Relaxed structures: Cc BiScO3(010) on F-43m InP(110)

1 cell of BiScO3(010) on 4 of InP(110), with [100] along [1-1-1]; the film is strained by +3.6% and +0.6% in the plane and −0.9% along its normal. The learned potential PET-MAD placed the film on the substrate, for up to three pairs of terminations. DFT then relaxed up to 6 Å on each side of the interface, with the rest of the substrate held and the rest of the film rigid, and the same atoms of each slab alone.

The strained slab of Cc BiScO3(010) alone (28 Bi, 84 O and 28 Sc atoms), relaxed in r2SCAN+rVV10:
140
Lattice="8.3241 5.886 0 -8.3241 5.886 0 0 0 33.6" pbc="T T F"
Bi -2.273 9.254 6.711
O 0.405 1.774 6.975
O -4.731 7.891 7.094
O 4.697 4.793 7.351
O -0.572 10.277 7.371
Bi 1.855 2.986 7.721
O -1.932 7.348 7.94
O 2.058 6.835 8.125
Sc -0.077 0.245 8.162
Sc 4.144 6.314 8.421
Sc 0.004 6.696 8.532
Sc -3.931 6.772 8.493
Bi 2.117 9.158 8.642
Bi -2.092 3.458 8.703
O -6.107 5.938 8.693
O 6.33 6.921 8.744
O 4.14 8.388 9.168
O -0.299 4.973 9.44
O -3.363 5.031 9.526
O 0.942 2.33 9.725
O 0.335 8.24 9.68
O -4.426 7.87 10.056
O 4.417 5.45 10.169
O -0.122 11.399 10.187
Bi -6.301 6.616 10.681
O -1.884 3.035 10.782
O 2.27 9.759 10.757
Bi 6.286 6.485 10.89
Sc -4.039 3.703 11.116
Sc 0.184 3.75 11.106
Sc 4.224 3.661 11.216
Sc 0.089 9.567 11.227
O 2.18 4.253 11.598
Bi -2.03 6.53 11.55
Bi 2.195 6.752 11.596
O -1.979 9.112 11.556
O 3.964 7.894 12.317
O -3.652 5.283 12.393
O -0.398 5.33 12.35
O 0.656 8.032 12.516
O 0.477 2.391 12.823
O 4.805 5.061 12.788
O -4.577 8.252 12.829
O -0.288 10.875 12.85
Bi 2.145 3.575 13.69
O 2.178 6.122 13.683
O -1.983 7.147 13.68
Bi -1.978 9.696 13.68
Sc 0.088 6.637 14.031
Sc 4.259 6.641 14.045
Sc 0.092 0.753 14.074
Sc -4.065 6.641 14.06
Bi -1.98 3.809 14.427
O -6.144 6.125 14.424
O 6.341 7.148 14.424
Bi 2.138 9.459 14.413
O -0.287 4.986 15.254
O -3.514 5.067 15.324
O 0.475 8.274 15.285
O 3.744 8.255 15.273
O 0.642 2.119 15.657
O 4.639 5.334 15.691
O -4.45 7.932 15.719
O -0.415 11.194 15.697
Bi -6.14 6.753 16.549
O 2.179 10.09 16.548
O -1.984 3.179 16.551
Bi 6.307 6.518 16.559
Sc -4.074 3.694 16.9
Sc 0.097 3.698 16.914
Sc 4.254 3.696 16.942
Sc 0.097 9.584 16.929
O 2.179 4.205 17.293
Bi -2.024 6.516 17.281
Bi 2.182 6.752 17.296
O -1.982 9.068 17.292
O -0.417 5.312 18.141
O 3.875 7.929 18.122
O -3.687 5.331 18.153
O 0.648 8.01 18.192
O 4.805 5.061 18.525
O 0.477 2.391 18.56
O -4.577 8.252 18.566
O -0.288 10.875 18.587
Bi 2.145 3.575 19.427
O 2.178 6.122 19.42
O -1.983 7.147 19.417
Bi -1.978 9.696 19.417
Sc 0.092 0.753 19.811
Sc -4.065 6.641 19.797
Sc 0.088 6.637 19.768
Sc 4.259 6.641 19.782
Bi 2.138 9.459 20.15
Bi -1.98 3.809 20.164
O -6.144 6.125 20.161
O 6.341 7.148 20.161
O -0.287 4.986 20.991
O 0.475 8.274 21.022
O 3.744 8.255 21.01
O -3.514 5.067 21.061
O 0.642 2.119 21.394
O 4.639 5.334 21.428
O -0.415 11.194 21.434
O -4.45 7.932 21.456
Bi -6.143 6.771 22.239
O 2.209 10.15 22.244
O -1.965 3.227 22.272
Bi 6.271 6.52 22.322
Sc -4.063 3.659 22.609
Sc 0.095 3.713 22.637
Sc 4.27 3.72 22.721
Sc 0.181 9.638 22.694
Bi -1.954 6.525 23.008
O -1.878 8.953 23.018
O 2.231 3.864 23.09
Bi 2.153 6.646 23.148
O -0.078 5.578 23.653
O 4.072 7.81 23.705
O -3.669 5.217 23.978
O 1.035 8.25 24.094
O 4.946 5.064 24.191
O 0.163 2.506 24.302
O -0.251 10.831 24.344
O -4.195 8.455 24.666
O -1.87 7.075 25.074
Bi -2.063 9.457 25.127
Bi 2.041 3.329 25.229
O 2.291 5.985 25.167
Sc -0.082 0.793 25.308
Sc 4.445 6.784 25.396
Sc -4.282 6.511 25.454
Sc 0.112 6.423 25.67
O -6.301 6.921 25.687
O 6.396 6.9 25.931
Bi 1.894 9.211 26.006
Bi -2.369 3.969 26.052
O -0.508 4.768 26.529
O 3.658 8.241 26.488
O 0.51 7.987 26.831
O -3.596 5.406 26.88
